Relaxed crystal structures

HoAgSe2 (P212121), relaxed in r2SCAN:
{"group": "P2_12_12_1", "cell": {"a": 4.202, "b": 6.813, "c": 13.725}, "sites": [["Ag", "4a", 0.01, 0.2067, 0.1256], ["Ho", "4a", 0.2272, 0.708, 0.1277], ["Se", "4a", 0.2275, 0.5874, 0.7738], ["Se", "4a", 0.2323, 0.9891, 0.9734]]}

LiYS2 (Pnma), relaxed in r2SCAN:
{"group": "Pnma", "cell": {"a": 12.794, "b": 3.901, "c": 6.582}, "sites": [["Li", "4c", 0.1083, 0.25, 0.0876], ["Y", "4c", 0.3709, 0.25, 0.0826], ["S", "4c", 0.0036, 0.25, 0.7466], ["S", "4c", 0.2502, 0.25, 0.4212]]}

BaMgS2 (P212121), relaxed in r2SCAN:
{"group": "P2_12_12_1", "cell": {"a": 7.241, "b": 6.71, "c": 9.427}, "sites": [["Mg", "4a", 0.9121, 0.1983, 0.1156], ["Ba", "4a", 0.6727, 0.6787, 0.1495], ["S", "4a", 0.9375, 0.3852, 0.3364], ["S", "4a", 0.0797, 0.341, 0.9151]]}

KAlS2 (P212121), relaxed in r2SCAN:
{"group": "P2_12_12_1", "cell": {"a": 6.429, "b": 6.472, "c": 9.672}, "sites": [["Al", "4a", 0.9429, 0.21, 0.1247], ["K", "4a", 0.5964, 0.689, 0.1401], ["S", "4a", 0.9289, 0.3945, 0.3224], ["S", "4a", 0.1059, 0.3319, 0.9371]]}

KAsS2 (P212121), relaxed in r2SCAN:
{"group": "P2_12_12_1", "cell": {"a": 6.5, "b": 5.807, "c": 12.058}, "sites": [["As", "4a", -0.0342, 0.1885, 0.1519], ["K", "4a", 0.4716, 0.6371, 0.1084], ["S", "4a", 1.0119, 0.0941, 0.3393], ["S", "4a", 0.6403, 0.1395, 0.1248]]}

LiLaS2 (P212121), relaxed in r2SCAN:
{"group": "P2_12_12_1", "cell": {"a": 5.76, "b": 5.659, "c": 11.987}, "sites": [["Li", "4a", 0.9768, 0.2598, 0.1531], ["La", "4a", 0.5001, 0.7517, 0.1226], ["S", "4a", 0.9995, 0.2468, 0.378], ["S", "4a", 0.0165, 0.2485, 0.8608]]}

LiAcS2 (P212121), relaxed in r2SCAN:
{"group": "P2_12_12_1", "cell": {"a": 6.003, "b": 5.809, "c": 12.611}, "sites": [["Li", "4a", 0.9503, 0.1769, 0.1769], ["Ac", "4a", 0.5048, 0.7208, 0.1199], ["S", "4a", 0.995, 0.2584, 0.3774], ["S", "4a", 0.043, 0.2774, 0.8519]]}

KInS2 (P41212), relaxed in r2SCAN:
{"group": "P4_12_12", "cell": {"a": 6.505, "c": 10.737}, "sites": [["K", "4a", 0.2488, 0.2488, 0], ["In", "4a", 0.6954, 0.6954, 0], ["S", "8b", 0.1825, 0.2392, 0.2872]]}

LiLaS2 (Pnma), relaxed in r2SCAN:
{"group": "Pnma", "cell": {"a": 6.935, "b": 3.949, "c": 12.872}, "sites": [["Li", "4c", 0.1656, 0.25, 0.1143], ["La", "4c", 0.3615, 0.25, 0.8608], ["S", "4c", 0.2257, 0.25, 0.5195], ["S", "4c", 0.4063, 0.25, 0.2588]]}

LiYSeS (P212121), relaxed in r2SCAN:
{"group": "P2_12_12_1", "cell": {"a": 6.661, "b": 6.663, "c": 8.174}, "sites": [["Li", "4a", 0.2643, 0.9901, -0.0084], ["Y", "4a", 0.2662, 0.5071, 0.138], ["S", "4a", 0.5526, 0.8008, 0.1109], ["Se", "4a", 0.9661, 0.2011, 0.118]]}

GaAlS2 (P212121), relaxed in r2SCAN:
{"group": "P2_12_12_1", "cell": {"a": 6.397, "b": 6.508, "c": 8.76}, "sites": [["Al", "4a", 0.9683, 0.1975, 0.1315], ["Ga", "4a", 0.5433, 0.7647, 0.1425], ["S", "4a", 0.8807, 0.3834, 0.3406], ["S", "4a", 0.1823, 0.4001, 0.9988]]}
